Relaxed structures from a DFT study of these cases:
- Al on Ga's site near the interface of amorphous SiO2 on amorphous InGaZnO4 (model 2)
- Al on Ga's site with added H near the interface of amorphous SiO2 on amorphous InGaZnO4 (model 2)

They can include metastable forms and reference structures, such as a clean host or a free molecule. Learned potentials proposed many of the starting structures, and made any amorphous part.

A periodic cell (Ga20HIn20O150Si35Zn20, charge -1), relaxed in r2SCAN:
246
Lattice="11 0 0 0 11 0 0 0 26.7144" pbc="T T T"
O 6.978 1.42 0.125
In 8.377 5.75 0.062
In 0.006 9.038 0.057
O 3.535 9.07 0.143
Zn 9.014 1.13 0.206
O 7.214 3.93 0.509
Zn 10.692 3.5 0.609
O 6.718 6.914 0.711
O 6.835 9.49 0.904
O 9.75 10.539 0.994
Zn 5.935 0.174 1.069
Ga 2.544 10.551 1.092
Zn 2.698 7.581 1.238
O 9.745 7.79 1.253
O 3.986 6.223 1.638
O 9.504 2.369 1.736
Zn 2.326 2.584 1.744
O 4.217 0.101 1.774
O 1.433 9.209 1.781
O 0.981 4.105 1.993
O 9.059 5.266 2.013
O 1.604 0.879 2.12
Zn 10.771 6.507 2.232
In 8.534 9.222 2.27
Zn 10.562 0.75 2.444
In 7.874 3.394 2.563
In 5.728 6.67 2.561
O 3.553 3.351 2.932
O 1.544 6.868 2.869
In 2.866 5.269 3.176
O 6.593 1.963 3.346
O 7.503 7.633 3.422
Ga 4.548 10.301 3.446
O 6.737 5.064 3.604
Ga 1.672 8.635 3.606
O 3.585 8.757 3.583
O 8.961 10.792 3.588
Ga 8.489 5.933 3.749
O 6.359 10.217 3.687
In 0.037 3.715 3.81
Zn 4.823 2.42 4.019
O 0.17 1.723 4.215
O 10.16 6.528 4.193
Zn 1.909 0.876 4.255
O 9.08 4.011 4.366
O 4.467 6.285 4.379
O 3.843 0.664 4.473
Ga 7.347 0.652 4.481
O 0.981 10.088 4.576
O 1.581 4.661 5.034
Zn 6.828 8.691 5.027
Zn 10.136 0.204 5.138
Ga 5.745 5.181 5.324
Ga 3.739 7.73 5.418
O 1.866 7.823 5.431
O 4.562 3.686 5.582
O 8.624 1.366 5.672
O 4.99 9.056 5.898
In 0.243 6.454 5.966
Ga 2.764 3.646 6.131
O 6.704 6.78 6.063
O 6.117 1.036 6.197
O 7.931 9.698 6.226
O 2.338 1.838 6.307
In 9.02 3.262 6.438
O 7.042 4.266 6.409
Ga 1.019 9.482 6.432
In 4.259 0.106 6.5
O 10.495 8.361 6.572
O 10.978 0.031 6.916
O 9.57 5.327 6.992
O 4.095 6.678 6.985
Zn 6.126 2.733 7.233
O 2.665 9.884 7.224
Zn 7.809 0.404 7.336
Ga 7.783 5.864 7.289
Zn 5.642 7.835 7.422
Ga 0.861 1.535 7.453
O 10.86 3.085 7.525
Ga 8.968 8.854 7.472
O 2.791 4.125 7.906
O 1.249 6.298 7.878
O 8.01 2.246 8.169
Ga 3.058 5.97 8.295
O 8.257 7.404 8.371
Zn 0.055 4.779 8.482
H 0.629 9.017 8.487
O 4.385 0.617 8.585
O 8.418 10.069 8.84
Zn 3.292 2.502 8.883
O 5.385 3.081 8.976
O 7.186 5.272 9.002
O 5.418 8.772 9.009
O 1.638 1.389 9.121
In 3.508 9.686 9.138
Ga 0.7 7.696 9.319
O 2.597 7.725 9.716
O 4.198 5.76 9.784
O 10.567 6.281 9.778
Ga 8.579 2.574 9.878
Ga 5.676 4.662 9.877
Ga 8.713 6.01 9.854
O 9.953 1.38 10.185
Zn 9.721 10.467 10.227
In 7.002 8.907 10.307
In 5.305 1.365 10.359
O 9.155 4.219 10.515
Ga 0.66 1.937 10.562
O 10.995 9.026 10.811
O 3.691 2.607 10.854
O 1.021 3.719 10.953
O 3.309 10.496 11.031
O 7.286 2.016 11.134
Ga 3.724 7.052 11.165
O 8.076 7.13 11.181
O 5.93 10.606 11.312
Ga 2.734 3.86 11.695
O 5.993 4.761 11.699
O 8.491 9.752 11.685
O 5.391 7.843 11.811
Zn 10.531 4.68 11.876
In 1.509 10.001 11.892
O 0.867 1.024 12.149
O 3.025 5.636 12.235
In 9.695 8.087 12.354
O 2.81 8.219 12.444
In 7.426 0.34 12.597
Zn 7.011 3.393 12.594
In 6.782 6.407 12.746
O 10.813 6.367 12.695
In 4.412 9.663 12.694
Zn 1.446 7.078 13.264
O 2.651 3.397 13.487
O 6.173 1.964 13.578
O 8.072 4.726 13.6
O 0.366 8.961 13.593
O 10.357 3.473 13.66
O 8.938 0.684 13.897
In 0.964 2.111 13.892
O 8.216 7.556 13.886
O 2.454 10.516 13.882
O 5.665 10.558 14.125
In 3.492 5.117 14.256
O 5.313 6.259 14.386
Si 9.185 4.087 14.616
Si 1.196 9.889 14.656
Si 5.609 1.053 14.791
O 0.172 0.099 15.073
O 2.197 6.547 15.137
Si 9.528 10.979 15.187
O 4.135 1.511 15.276
Si 8.202 8.099 15.406
O 9.02 9.472 15.396
O 8.338 3.021 15.504
Si 5.347 7.241 15.705
O 4.083 8.25 15.674
O 1.627 2.491 15.758
O 9.866 5.033 15.775
O 6.632 8.176 15.816
O 1.558 9.018 15.966
O 6.583 1.161 16.097
Si 3.157 2.441 16.143
Si 2.586 7.79 16.127
O 3.902 3.999 16.158
Si 7.987 1.843 16.538
O 9.17 0.752 16.555
O 8.858 7.228 16.582
O 5.172 6.204 16.943
Si 9.411 5.821 17.115
Si 4.679 4.749 17.431
O 3.18 1.99 17.684
O 2.639 7.454 17.694
O 5.925 3.878 17.901
O 8.261 5.038 17.941
O 7.971 2.393 18.056
O 10.581 6.149 18.187
O 0.756 0.791 18.395
Si 7.411 3.813 18.549
O 3.652 4.874 18.648
Si 2.02 1.787 18.78
Si 2.603 7.914 19.241
O 9.872 9.774 19.246
O 1.391 3.2 19.251
Si 10.861 0.054 19.545
O 3.021 9.455 19.471
Si 10.875 6.555 19.734
O 1.132 7.562 19.785
O 2.889 1.092 19.963
O 3.636 7.041 20.107
O 7.396 3.85 20.158
Si 3.817 5.447 20.163
O 9.932 1.14 20.333
O 9.696 7.429 20.443
O 0.168 5.167 20.539
Si 2.565 10.614 20.521
Si 9.297 8.994 20.597
O 0.967 10.504 20.608
Si 1.279 3.985 20.663
O 5.291 5.242 20.706
O 2.695 4.692 21.037
O 7.703 9.056 20.952
Si 6.511 4.449 21.376
Si 9.393 0.602 21.775
O 0.991 2.844 21.768
O 9.827 9.991 21.822
O 7.77 0.548 21.864
O 3.192 10.496 21.974
O 5.864 3.258 22.247
O 7.361 5.488 22.237
Si 7.243 10.023 22.207
O 5.652 9.881 22.298
O 10.027 1.534 22.925
Si 4.404 10.612 23.013
Si 0.461 2.264 23.172
O 8.824 7.428 23.345
O 4.881 1.107 23.368
O 9.643 5.014 23.381
Si 8.28 5.9 23.501
Si 5.302 2.637 23.609
O 7.853 9.754 23.691
O 1.375 1.21 24.008
O 3.944 3.366 24.168
O 0.488 3.494 24.2
O 0.96 6.019 24.276
Si 8.882 8.687 24.37
O 3.888 9.914 24.36
Si 10.795 4.907 24.488
O 6.46 2.818 24.736
O 3.24 7.354 24.809
O 10.32 9.193 24.823
O 7.559 5.644 24.891
Si 2.074 6.383 25.397
O 5.601 8.357 25.445
Si 4.015 8.672 25.377
Si 1.196 1.267 25.639
Si 3.453 3.516 25.704
O 8.17 8.198 25.765
O 2.765 4.961 25.904
O 10.236 4.906 26.026
O 10.767 1.827 26.152
O 2.357 2.372 26.225
O 1.54 10.811 26.238
Si 6.356 2.877 26.359
Si 6.759 8.272 26.54
O 4.749 3.143 26.645
O 1.319 7.156 26.594

A periodic cell (Ga20HIn20O150Si35Zn20, charge -1), relaxed in r2SCAN:
246
Lattice="11 0 0 0 11 0 0 0 26.7144" pbc="T T T"
In 8.385 5.707 0.095
In 10.99 8.991 0.09
O 3.52 9.063 0.113
Zn 9.017 1.101 0.242
O 6.96 1.385 0.175
O 7.225 3.889 0.545
Zn 10.704 3.466 0.628
O 6.711 6.868 0.713
O 6.812 9.438 0.925
O 9.747 10.503 1.017
Zn 5.896 0.113 1.056
Ga 2.53 10.505 1.115
Zn 2.68 7.556 1.237
O 9.725 7.776 1.317
Zn 2.321 2.514 1.75
O 3.964 6.226 1.68
O 4.21 0.013 1.832
O 9.509 2.352 1.773
O 1.45 9.142 1.812
O 0.988 4.024 2.029
O 9.06 5.265 2.085
O 1.605 0.814 2.182
In 8.488 9.196 2.309
Zn 10.692 6.499 2.362
Zn 10.538 0.7 2.488
In 7.874 3.364 2.612
In 5.729 6.618 2.579
O 3.554 3.316 2.911
O 1.489 6.793 2.902
In 2.84 5.221 3.194
O 6.587 1.951 3.446
O 7.465 7.58 3.452
Ga 4.536 10.229 3.509
O 6.732 5.02 3.635
Ga 1.607 8.53 3.646
O 8.902 10.825 3.552
O 3.503 8.728 3.736
In 0.056 3.576 3.832
Ga 8.483 5.912 3.844
O 6.342 10.145 3.754
Zn 4.773 2.36 4.011
Zn 1.879 0.775 4.316
O 0.135 1.596 4.279
O 9.119 3.989 4.394
O 4.421 6.235 4.407
O 10.082 6.639 4.39
O 3.827 0.595 4.542
Ga 7.331 0.6 4.525
O 0.875 9.956 4.612
O 1.533 4.604 5.071
Zn 6.859 8.604 5.115
Zn 10.033 0.002 5.196
Ga 5.701 5.119 5.329
O 1.761 7.7 5.522
Ga 3.695 7.681 5.479
O 4.517 3.624 5.574
O 8.623 1.287 5.758
O 8.405 9.416 5.945
O 5.04 8.957 5.965
Ga 2.731 3.6 6.167
In 0.201 6.29 6.158
O 6.603 6.658 6.16
O 6.196 0.818 6.273
O 2.34 1.782 6.367
O 7.024 4.153 6.357
In 9.044 3.231 6.453
Ga 1.06 9.422 6.456
In 4.282 10.985 6.557
O 0.006 10.936 6.943
O 9.483 5.304 7.047
O 3.973 6.64 7.037
Zn 6.101 2.612 7.086
O 2.69 9.722 7.225
O 10.889 3.028 7.44
Ga 7.664 5.681 7.371
O 10.832 8.258 7.401
Zn 7.921 0.475 7.465
Ga 0.852 1.458 7.495
Zn 5.551 7.722 7.547
Ga 8.991 8.717 7.488
O 2.66 4.158 7.911
O 8.069 2.339 8.238
O 1.041 6.103 8.248
O 8.08 7.337 8.335
Ga 3.007 5.949 8.409
O 4.208 0.528 8.599
O 5.145 2.95 8.644
O 8.404 10.027 8.694
Zn 3.178 2.483 8.826
Zn 0.168 4.407 8.805
O 7.169 5.05 9.13
O 5.394 8.791 9.07
O 1.502 1.561 9.226
Ga 0.701 7.771 9.21
In 3.429 9.658 9.221
H 10.262 0.87 9.5
O 2.65 7.631 9.546
Ga 8.222 3.241 9.844
O 4.329 5.738 9.799
Ga 8.689 6.326 9.831
Zn 10.001 10.305 9.838
Ga 5.474 4.289 9.888
O 0.854 9.585 9.851
O 9.523 4.667 10.09
O 10.214 7.418 10.201
In 7.014 9.075 10.325
In 5.09 1.324 10.391
Ga 0.13 1.9 10.545
O 3.838 3.019 10.726
O 0.831 3.72 10.804
O 6.635 3.095 10.864
O 6.513 0.013 11.007
O 9.24 2.231 11.125
Ga 3.745 7.066 11.105
O 3.633 10.66 11.141
O 7.815 7.18 11.237
O 8.886 9.792 11.408
Ga 2.527 3.924 11.581
In 1.597 10.2 11.719
O 5.287 7.967 11.86
Zn 10.408 4.625 11.96
In 8.102 0.731 12.133
O 0.744 1.087 12.09
O 2.766 5.738 12.052
O 2.678 8.302 12.238
In 9.629 8.017 12.311
O 5.385 4.921 12.566
Zn 6.689 3.55 12.833
O 10.716 6.321 12.795
In 6.671 6.556 12.902
In 4.276 9.572 12.912
Zn 1.46 6.96 13.099
O 0.278 9.146 13.225
O 6.426 1.765 13.362
O 2.561 3.487 13.352
O 8.108 4.787 13.551
O 10.335 3.445 13.668
O 2.407 10.538 13.805
In 0.994 2.137 13.874
O 8.14 7.751 13.941
O 8.831 0.42 13.964
In 3.787 5.141 13.968
O 5.524 10.482 14.175
O 5.334 6.617 14.539
Si 1.095 9.863 14.456
Si 5.727 1.002 14.629
Si 9.175 4.113 14.605
O 2.391 6.537 14.915
O 0.18 0.088 15.03
O 4.322 1.748 15.054
Si 9.553 10.909 15.256
O 8.293 3.056 15.475
Si 8.158 8.171 15.512
O 1.762 2.495 15.686
O 1.37 8.836 15.663
O 9.199 9.387 15.662
O 9.898 5.022 15.766
O 3.993 8.464 15.785
Si 5.317 7.526 15.869
O 6.639 1.101 15.981
Si 3.309 2.539 16.024
Si 2.526 7.758 15.983
O 6.622 8.451 15.995
O 3.984 4.131 16.06
O 9.229 0.82 16.544
Si 7.981 1.837 16.489
O 8.619 7.062 16.578
Si 9.434 5.793 17.114
O 5.109 6.421 17.053
Si 4.731 4.879 17.353
O 3.315 2.031 17.562
O 2.442 7.428 17.561
O 6.057 4.074 17.719
O 7.866 2.333 18.023
O 8.497 4.903 18.079
O 10.628 6.288 18.094
O 0.865 0.804 18.321
Si 7.43 3.791 18.527
O 3.749 4.799 18.616
Si 2.16 1.789 18.668
Si 2.595 7.894 19.103
O 1.509 3.17 19.213
O 9.982 9.79 19.2
O 3.009 9.441 19.319
Si 10.957 0.09 19.48
Si 10.912 6.558 19.674
O 3.041 1.059 19.826
O 1.2 7.516 19.809
O 3.722 7.058 19.887
O 7.281 3.787 20.13
Si 3.852 5.471 20.092
O 10.003 1.159 20.269
O 0.153 5.117 20.409
O 9.753 7.442 20.407
Si 2.657 10.603 20.406
Si 9.384 9.016 20.546
Si 1.318 3.99 20.595
O 1.06 10.578 20.566
O 5.273 5.285 20.775
O 7.791 9.079 20.913
O 2.681 4.793 20.966
Si 6.476 4.422 21.382
Si 9.475 0.615 21.716
O 7.853 0.555 21.841
O 1.076 2.884 21.757
O 9.918 10.01 21.772
O 3.31 10.45 21.848
O 7.386 5.411 22.245
Si 7.335 10.027 22.182
O 5.83 3.241 22.271
O 5.747 9.873 22.3
O 10.104 1.548 22.867
Si 4.454 10.568 22.961
Si 0.53 2.273 23.146
O 4.88 1.067 23.374
O 9.652 4.966 23.404
O 8.814 7.376 23.358
Si 8.284 5.843 23.515
Si 5.292 2.597 23.63
O 7.946 9.746 23.666
O 1.407 1.201 24.016
O 3.933 3.317 24.202
O 0.525 3.473 24.213
O 0.956 5.995 24.295
O 3.888 9.841 24.279
Si 8.905 8.639 24.374
Si 10.804 4.871 24.508
O 6.447 2.771 24.767
O 3.247 7.309 24.819
O 10.352 9.103 24.844
O 7.573 5.596 24.916
Si 2.072 6.353 25.41
O 5.599 8.338 25.45
Si 4.01 8.646 25.352
Si 1.192 1.246 25.645
Si 3.449 3.487 25.735
O 8.168 8.184 25.773
O 2.759 4.932 25.931
O 10.243 4.867 26.049
O 10.76 1.803 26.161
O 2.353 2.341 26.263
O 1.525 10.795 26.266
Si 6.352 2.844 26.391
Si 6.755 8.23 26.545
O 1.317 7.13 26.604
O 4.747 3.125 26.68

A periodic cell (Ga20HIn20O150Si35Zn20, charge -1), relaxed in r2SCAN:
246
Lattice="11 0 0 0 11 0 0 0 26.7144" pbc="T T T"
In 8.343 5.71 0.038
O 6.965 1.393 0.108
In 0.019 9.043 0.07
O 3.547 9.089 0.146
Zn 9.004 1.111 0.185
O 7.194 3.905 0.493
Zn 10.661 3.496 0.609
O 6.723 6.908 0.711
O 6.852 9.479 0.922
O 9.757 10.541 0.995
Zn 5.941 0.159 1.088
Ga 2.549 10.578 1.093
Zn 2.723 7.601 1.244
O 9.786 7.799 1.292
O 4.006 6.236 1.645
O 9.473 2.355 1.708
Zn 2.279 2.631 1.741
O 4.219 0.112 1.786
O 1.45 9.232 1.78
O 0.932 4.152 1.992
O 9.037 5.248 1.985
O 1.595 0.908 2.111
Zn 10.818 6.452 2.173
In 8.562 9.221 2.282
Zn 10.554 0.78 2.439
In 7.854 3.374 2.552
In 5.747 6.681 2.569
O 3.525 3.366 2.932
O 1.567 6.888 2.864
In 2.885 5.296 3.194
O 6.572 1.944 3.337
O 7.545 7.619 3.441
Ga 4.547 10.31 3.456
O 6.729 5.061 3.599
Ga 1.676 8.653 3.598
O 3.589 8.764 3.589
O 8.961 10.806 3.59
Ga 8.504 5.904 3.725
O 6.357 10.205 3.697
In 0.021 3.791 3.842
Zn 4.807 2.428 4.003
Zn 1.902 0.907 4.235
O 0.17 1.775 4.208
O 10.234 6.35 4.16
O 9.031 3.968 4.353
O 4.479 6.303 4.388
Ga 7.338 0.648 4.487
O 3.832 0.676 4.473
O 0.985 10.112 4.562
O 1.605 4.679 5.048
Zn 6.824 8.686 5.034
Zn 10.146 0.243 5.126
Ga 5.751 5.185 5.323
Ga 3.736 7.746 5.422
O 1.862 7.842 5.428
O 4.564 3.692 5.574
O 8.613 1.36 5.68
O 4.981 9.071 5.909
In 0.255 6.463 5.97
Ga 2.772 3.651 6.138
O 6.697 6.789 6.074
O 6.104 1.04 6.201
O 7.91 9.697 6.24
O 2.346 1.843 6.321
In 9.007 3.26 6.437
O 7.036 4.273 6.419
Ga 1.011 9.493 6.413
In 4.238 0.123 6.503
O 10.474 8.374 6.502
O 10.974 0.039 6.908
O 9.568 5.327 6.98
O 4.081 6.693 6.99
Zn 6.118 2.736 7.236
O 2.644 9.895 7.235
Zn 7.796 0.403 7.341
Ga 7.784 5.872 7.291
Zn 5.633 7.843 7.425
Ga 0.86 1.538 7.455
O 10.853 3.085 7.521
Ga 8.975 8.858 7.464
O 2.793 4.131 7.912
O 1.24 6.301 7.88
O 8.002 2.247 8.172
Ga 3.05 5.978 8.297
O 8.285 7.403 8.37
Zn 0.047 4.779 8.476
H 0.541 8.983 8.46
O 4.379 0.623 8.59
O 8.422 10.068 8.841
Zn 3.285 2.505 8.888
O 5.381 3.088 8.98
O 7.177 5.291 9.005
O 5.415 8.772 9.017
O 1.631 1.392 9.126
In 3.507 9.692 9.139
Ga 0.687 7.695 9.332
O 2.582 7.736 9.715
O 4.191 5.772 9.785
O 10.569 6.267 9.79
Ga 8.572 2.575 9.88
Ga 5.67 4.672 9.877
Ga 8.711 6.014 9.857
O 9.948 1.383 10.188
Zn 9.723 10.469 10.226
In 7.004 8.915 10.309
In 5.3 1.37 10.364
O 9.141 4.221 10.521
Ga 0.654 1.94 10.566
O 10.998 9.03 10.813
O 3.685 2.611 10.857
O 1.016 3.722 10.955
O 3.31 10.501 11.034
O 7.281 2.019 11.136
Ga 3.718 7.059 11.165
O 8.074 7.137 11.183
O 5.93 10.61 11.313
Ga 2.728 3.864 11.697
O 5.986 4.767 11.7
O 8.493 9.758 11.687
O 5.386 7.848 11.814
Zn 10.525 4.689 11.871
In 1.51 10.007 11.896
O 0.864 1.028 12.154
O 3.018 5.641 12.235
In 9.692 8.094 12.36
O 2.807 8.223 12.443
In 7.425 0.345 12.599
Zn 7.007 3.399 12.593
In 6.779 6.412 12.746
O 10.807 6.373 12.698
In 4.412 9.666 12.696
Zn 1.443 7.079 13.261
O 2.647 3.401 13.489
O 6.171 1.969 13.579
O 8.067 4.731 13.599
O 0.363 8.966 13.594
O 10.354 3.48 13.66
O 8.94 0.69 13.897
In 0.958 2.118 13.895
O 8.211 7.561 13.887
O 2.453 10.517 13.885
O 5.664 10.562 14.126
In 3.491 5.12 14.255
O 5.311 6.262 14.387
Si 9.181 4.093 14.615
Si 1.194 9.892 14.659
Si 5.606 1.057 14.792
O 0.171 0.102 15.076
O 2.192 6.549 15.132
Si 9.527 10.984 15.187
O 4.133 1.516 15.276
Si 8.198 8.104 15.407
O 9.016 9.477 15.395
O 8.335 3.025 15.502
Si 5.344 7.244 15.706
O 4.079 8.251 15.673
O 1.624 2.493 15.761
O 9.861 5.039 15.775
O 6.628 8.181 15.818
O 1.554 9.018 15.967
O 6.582 1.164 16.097
Si 3.154 2.443 16.145
Si 2.581 7.789 16.124
O 3.896 4.003 16.158
Si 7.986 1.846 16.536
O 9.169 0.757 16.555
O 8.855 7.235 16.583
O 5.17 6.206 16.943
Si 9.405 5.826 17.115
Si 4.676 4.752 17.43
O 3.18 1.99 17.686
O 2.634 7.445 17.688
O 5.92 3.876 17.895
O 8.252 5.043 17.937
O 7.971 2.397 18.054
O 10.573 6.151 18.189
O 0.755 0.796 18.399
Si 7.406 3.815 18.544
O 3.652 4.878 18.649
Si 2.022 1.788 18.784
Si 2.598 7.916 19.231
O 1.398 3.204 19.253
O 9.869 9.778 19.251
O 3.012 9.46 19.447
Si 10.859 0.057 19.548
Si 10.873 6.558 19.734
O 1.129 7.567 19.779
O 2.889 1.091 19.968
O 3.632 7.05 20.102
O 7.389 3.849 20.152
Si 3.818 5.457 20.161
O 9.933 1.144 20.338
O 9.698 7.433 20.449
O 0.172 5.172 20.539
Si 2.564 10.607 20.514
Si 9.3 8.999 20.605
O 0.967 10.503 20.607
Si 1.284 3.991 20.663
O 5.295 5.26 20.7
O 2.699 4.7 21.039
O 7.708 9.057 20.966
Si 6.512 4.461 21.368
Si 9.396 0.607 21.782
O 0.995 2.85 21.768
O 9.832 9.997 21.828
O 7.774 0.55 21.877
O 3.197 10.459 21.961
O 5.858 3.28 22.245
O 7.378 5.499 22.214
Si 7.252 10.024 22.223
O 5.662 9.879 22.315
O 10.03 1.544 22.927
Si 4.401 10.609 23.005
Si 0.464 2.274 23.172
O 4.852 1.119 23.325
O 8.831 7.432 23.349
O 9.652 5.023 23.378
Si 8.285 5.904 23.488
Si 5.286 2.64 23.594
O 7.865 9.756 23.707
O 1.377 1.216 24.006
O 3.933 3.369 24.163
O 0.496 3.505 24.198
O 0.966 6.029 24.289
Si 8.894 8.685 24.381
O 3.896 9.925 24.363
Si 10.8 4.916 24.488
O 6.444 2.795 24.723
O 3.248 7.365 24.822
O 10.331 9.19 24.834
O 7.542 5.635 24.864
Si 2.084 6.39 25.409
Si 4.026 8.685 25.383
O 5.614 8.371 25.454
Si 1.189 1.274 25.636
Si 3.446 3.516 25.702
O 8.184 8.184 25.775
O 2.777 4.969 25.91
O 10.227 4.91 26.021
O 10.754 1.827 26.138
O 2.336 2.389 26.225
O 1.544 10.822 26.237
Si 6.34 2.847 26.346
Si 6.773 8.271 26.549
O 4.736 3.12 26.638
O 1.331 7.156 26.612

A periodic cell (Ga20HIn20O150Si35Zn20, charge -1), relaxed in r2SCAN:
246
Lattice="11 0 0 0 11 0 0 0 26.7144" pbc="T T T"
In 0.017 9.023 0.027
O 7.002 1.461 0.128
In 8.447 5.828 0.101
O 3.528 9.048 0.137
Zn 9.04 1.145 0.206
O 7.266 3.975 0.509
Zn 10.739 3.514 0.606
O 6.724 6.935 0.7
O 6.809 9.514 0.879
O 9.775 10.524 0.94
Zn 5.941 0.222 1.056
Ga 2.557 10.521 1.1
Zn 2.669 7.561 1.235
O 9.739 7.759 1.215
O 9.54 2.393 1.74
Zn 2.366 2.546 1.73
O 3.972 6.239 1.662
O 4.238 0.05 1.791
O 1.439 9.183 1.806
O 1.03 4.053 2.004
O 1.633 0.845 2.147
O 9.098 5.311 2.08
In 8.511 9.207 2.212
Zn 10.716 6.545 2.347
Zn 10.57 0.738 2.412
In 7.911 3.435 2.557
In 5.739 6.661 2.555
O 3.577 3.331 2.926
O 1.506 6.838 2.906
In 2.856 5.241 3.168
O 6.606 1.984 3.306
O 7.495 7.634 3.4
O 8.909 10.851 3.43
Ga 4.563 10.265 3.464
O 6.765 5.066 3.612
Ga 1.624 8.585 3.628
O 3.524 8.768 3.705
O 6.364 10.193 3.746
In 0.089 3.589 3.813
Ga 8.508 5.979 3.823
Zn 4.832 2.39 3.998
O 0.148 1.596 4.241
Zn 1.919 0.839 4.266
Ga 7.374 0.674 4.394
O 9.15 4.06 4.383
O 4.457 6.256 4.4
O 10.095 6.73 4.391
O 3.86 0.63 4.494
O 0.87 9.995 4.661
O 1.586 4.649 5.054
Zn 6.922 8.671 5.066
Zn 10.031 10.961 5.06
Ga 5.765 5.154 5.298
Ga 3.762 7.709 5.437
O 1.831 7.755 5.516
O 8.673 1.313 5.626
O 4.62 3.635 5.584
O 5.062 9.024 5.948
O 8.493 9.459 5.898
Ga 2.822 3.652 6.106
In 0.269 6.291 6.095
O 6.67 6.757 6.103
O 6.205 0.99 6.223
O 2.366 1.837 6.238
In 9.036 3.263 6.387
O 7.058 4.251 6.396
Ga 1.162 9.376 6.437
In 4.344 0.07 6.51
O 0.037 0.057 6.967
O 3.999 6.709 7.046
O 9.545 5.348 7.15
Zn 7.845 0.5 7.281
Zn 6.118 2.744 7.251
Ga 7.727 5.819 7.327
O 2.683 9.929 7.255
Ga 0.976 1.633 7.428
O 10.88 3.075 7.424
O 10.914 8.34 7.433
Zn 5.598 7.781 7.492
Ga 9.053 8.79 7.483
H 10.338 10.88 7.643
O 2.842 4.124 7.875
O 8.047 2.35 8.124
O 1.087 6.113 8.197
Ga 2.988 5.959 8.363
O 8.163 7.47 8.382
O 8.807 10.335 8.473
O 4.412 0.647 8.579
Zn 10.955 4.569 8.679
Zn 3.377 2.539 8.881
O 5.42 3.079 9.014
O 5.445 8.828 9.03
O 1.679 1.471 9.108
O 7.172 5.293 9.076
Ga 0.67 7.826 9.232
In 3.524 9.744 9.177
O 2.587 7.771 9.577
Ga 8.606 2.718 9.817
O 4.166 5.767 9.83
Ga 8.708 6.193 9.816
Ga 5.653 4.656 9.94
O 0.516 9.584 10.047
Zn 9.831 10.566 10.089
O 9.957 1.521 10.207
O 9.482 4.404 10.173
O 10.323 7.084 10.239
In 5.266 1.328 10.437
Ga 0.69 2.017 10.542
In 6.857 8.813 10.504
O 3.698 2.662 10.86
O 1.042 3.827 10.875
O 7.358 2.154 11.107
Ga 3.679 7.102 11.138
O 3.494 10.618 11.076
O 7.896 7.056 11.246
O 6.069 10.623 11.404
O 8.674 9.706 11.471
Ga 2.747 3.935 11.672
O 5.891 4.733 11.784
In 1.574 10.128 11.751
Zn 10.575 4.688 11.924
O 5.319 7.864 11.883
O 0.912 1.111 12.118
In 9.672 7.946 12.248
O 2.979 5.71 12.257
O 2.728 8.289 12.326
In 7.675 0.422 12.422
Zn 6.913 3.373 12.675
In 6.711 6.368 12.838
In 4.391 9.691 12.797
O 10.786 6.308 12.879
Zn 1.474 7.054 13.184
O 0.303 9.087 13.323
O 2.624 3.428 13.449
O 6.237 1.811 13.53
O 10.344 3.463 13.633
O 8.069 4.72 13.58
O 2.445 10.524 13.83
O 9.006 0.702 13.875
In 0.979 2.12 13.901
O 8.175 7.599 13.862
In 3.487 5.099 14.269
O 5.577 10.459 14.284
O 5.295 6.246 14.456
Si 1.146 9.872 14.505
Si 9.185 4.089 14.604
Si 5.636 0.985 14.797
O 0.186 0.082 15.048
O 2.183 6.511 15.105
O 4.185 1.574 15.245
Si 9.547 10.986 15.181
Si 8.184 8.118 15.39
O 8.998 9.497 15.395
O 8.32 3.027 15.478
O 4.038 8.253 15.666
O 1.658 2.499 15.755
O 9.873 5.014 15.772
Si 5.317 7.263 15.751
O 1.447 8.926 15.777
O 6.622 8.17 15.851
O 6.607 1.151 16.104
Si 3.188 2.444 16.144
Si 2.528 7.774 16.073
O 3.902 4.014 16.177
O 9.204 0.789 16.535
Si 7.998 1.856 16.534
O 8.877 7.232 16.534
O 5.123 6.247 17.003
Si 9.422 5.835 17.095
Si 4.674 4.764 17.449
O 3.203 1.973 17.68
O 2.544 7.511 17.656
O 5.939 3.905 17.884
O 8.269 5.067 17.934
O 7.988 2.423 18.047
O 10.589 6.173 18.168
O 0.774 0.797 18.396
Si 7.421 3.841 18.542
O 3.651 4.843 18.671
Si 2.041 1.79 18.779
Si 2.581 7.928 19.216
O 9.89 9.784 19.237
O 1.413 3.204 19.251
Si 10.873 0.066 19.545
O 3.003 9.466 19.463
Si 10.867 6.556 19.724
O 1.135 7.549 19.808
O 2.906 1.099 19.967
O 3.651 7.055 20.037
O 7.388 3.888 20.15
Si 3.808 5.463 20.167
O 9.938 1.151 20.327
O 9.687 7.436 20.424
O 0.138 5.155 20.516
Si 2.571 10.624 20.525
Si 9.298 9.004 20.583
O 0.973 10.527 20.62
Si 1.271 3.996 20.658
O 5.271 5.258 20.742
O 7.704 9.075 20.933
O 2.665 4.742 21.044
Si 6.503 4.459 21.384
Si 9.401 0.609 21.768
O 0.998 2.854 21.767
O 9.83 9.997 21.809
O 7.777 0.564 21.851
O 3.206 10.506 21.974
O 5.872 3.243 22.234
Si 7.249 10.039 22.194
O 7.346 5.479 22.272
O 5.659 9.893 22.297
O 10.044 1.528 22.924
Si 4.413 10.622 23.018
Si 0.473 2.266 23.172
O 8.807 7.437 23.333
O 4.899 1.111 23.391
O 9.644 5.022 23.386
Si 8.281 5.906 23.521
Si 5.325 2.644 23.613
O 7.866 9.774 23.675
O 1.397 1.217 24.008
O 3.969 3.379 24.167
O 0.488 3.493 24.2
O 0.968 6.015 24.257
Si 8.885 8.698 24.353
O 3.886 9.924 24.361
Si 10.8 4.909 24.487
O 6.487 2.85 24.732
O 3.241 7.357 24.782
O 10.337 9.176 24.791
O 7.598 5.671 24.932
Si 2.08 6.385 25.375
O 5.595 8.352 25.421
Si 4.01 8.671 25.365
Si 1.23 1.269 25.641
Si 3.482 3.532 25.705
O 8.168 8.243 25.757
O 2.773 4.969 25.896
O 10.263 4.917 26.032
O 10.808 1.835 26.164
O 2.405 2.366 26.224
O 1.565 10.811 26.244
Si 6.398 2.928 26.359
Si 6.748 8.288 26.521
O 4.787 3.192 26.645
O 1.324 7.165 26.569
